Relaxed structures: Pm-3m ZrIr3(110) on Fm-3m Au(110)

1 cell of ZrIr3(110) on 2 of Au(110), with [001] along [001]; the film is strained by +4.3% and +4.3% in the plane and −1.8% along its normal. The learned potential PET-MAD placed the film on the substrate, for up to three pairs of terminations. DFT then relaxed up to 6 Å on each side of the interface, with the rest of the substrate held and the rest of the film rigid, and the same atoms of each slab alone.

The interface (16 Au, 15 Ir and 5 Zr atoms), relaxed in r2SCAN+rVV10:
36
Lattice="0 4.1116 0 -5.8147 0 0 0 0 38.4" pbc="T T F"
Au -4.355 2.052 7.367
Au -1.448 2.052 7.367
Au -5.81 4.108 8.626
Au -2.903 4.108 8.626
Au -4.357 2.054 10.21
Au -1.45 2.054 10.21
Au -5.813 0.001 11.624
Au -2.906 0.001 11.624
Au -4.361 2.057 13.086
Au -1.454 2.057 13.077
Au -2.901 0 14.531
Au -0.01 0 14.531
Au -4.364 2.055 15.986
Au -1.457 2.055 16.013
Au -5.798 4.111 17.431
Au -2.932 4.111 17.431
Ir -4.365 2.054 18.9
Zr -1.458 2.055 18.965
Ir -5.812 4.11 20.209
Ir -2.918 4.11 20.209
Zr -4.365 2.055 21.602
Ir -1.458 2.054 21.592
Ir -5.811 4.11 22.934
Ir -2.919 4.11 22.934
Ir -4.366 2.055 24.311
Zr -1.458 2.054 24.311
Ir -2.911 4.11 25.679
Ir -0.003 4.109 25.68
Zr -4.368 2.055 27.061
Ir -1.456 2.055 27.052
Ir -0.054 0 28.408
Ir -2.859 4.109 28.407
Ir -4.365 2.055 29.827
Zr -1.461 2.057 29.85
Ir -5.738 4.107 30.98
Ir -2.981 4.111 30.982

The strained slab of Pm-3m ZrIr3(110) alone (15 Ir and 5 Zr atoms), relaxed in r2SCAN+rVV10:
20
Lattice="0 4.1116 0 -5.8147 0 0 0 0 25.6" pbc="T T F"
Zr -1.46 2.054 6.826
Ir -4.367 2.053 6.881
Ir -5.795 4.109 7.981
Ir -2.94 4.109 7.981
Ir -1.46 2.054 9.388
Zr -4.368 2.054 9.465
Ir -2.905 4.109 10.761
Ir -0.015 4.109 10.761
Ir -4.369 2.054 12.138
Zr -1.46 2.053 12.138
Ir -2.913 4.11 13.506
Ir -0.005 4.109 13.507
Zr -4.371 2.054 14.888
Ir -1.459 2.054 14.879
Ir -2.862 4.108 16.234
Ir -0.057 4.111 16.235
Ir -4.368 2.055 17.654
Zr -1.463 2.056 17.677
Ir -5.741 4.106 18.806
Ir -2.984 4.11 18.809

The interface (16 Au, 15 Ir and 5 Zr atoms), relaxed in r2SCAN+rVV10:
36
Lattice="0 4.1116 0 -5.8147 0 0 0 0 38.4" pbc="T T F"
Au -4.355 2.052 7.37
Au -1.448 2.052 7.37
Au -5.81 4.108 8.629
Au -2.903 4.108 8.629
Au -4.357 2.054 10.213
Au -1.45 2.054 10.213
Au -5.813 0.001 11.627
Au -2.906 0.001 11.627
Au -4.358 2.057 13.102
Au -1.457 2.057 13.102
Au -2.908 0.002 14.52
Au -0.001 0.002 14.518
Au -4.356 2.058 16.008
Au -1.463 2.058 16.008
Au -2.91 0.002 17.444
Au -0.002 0.002 17.365
Ir -4.469 2.058 18.853
Ir -1.351 2.058 18.852
Ir -0.003 0.003 20.116
Zr -2.911 0.003 20.211
Ir -4.347 2.058 21.522
Ir -1.474 2.059 21.522
Ir -2.91 0.003 22.898
Zr -0.003 0.003 22.893
Ir -4.364 2.058 24.247
Ir -1.457 2.059 24.246
Zr -2.911 0.003 25.615
Ir -0.005 0.004 25.615
Ir -4.355 2.056 27.006
Ir -1.463 2.057 27.004
Zr -0.006 0.003 28.317
Ir -2.908 0.003 28.366
Ir -4.353 2.056 29.794
Ir -1.462 2.056 29.798
Ir -0.001 0.001 30.903
Zr -2.909 0.005 30.96

The strained slab of Pm-3m ZrIr3(110) alone (15 Ir and 5 Zr atoms), relaxed in r2SCAN+rVV10:
20
Lattice="0 4.1116 0 -5.8147 0 0 0 0 25.6" pbc="T T F"
Ir -4.406 2.058 6.81
Ir -1.416 2.058 6.811
Zr -2.912 0.002 7.97
Ir -0.004 0.002 7.998
Ir -4.353 2.058 9.381
Ir -1.471 2.058 9.38
Ir -2.912 0.002 10.731
Zr -0.004 0.002 10.749
Ir -4.365 2.058 12.094
Ir -1.458 2.059 12.093
Zr -2.912 0.002 13.462
Ir -0.006 0.003 13.462
Ir -4.356 2.056 14.853
Ir -1.465 2.057 14.851
Ir -2.909 0.002 16.213
Zr -0.007 0.003 16.164
Ir -4.354 2.055 17.641
Ir -1.463 2.055 17.645
Zr -2.911 0.005 18.807
Ir -0.002 0 18.75
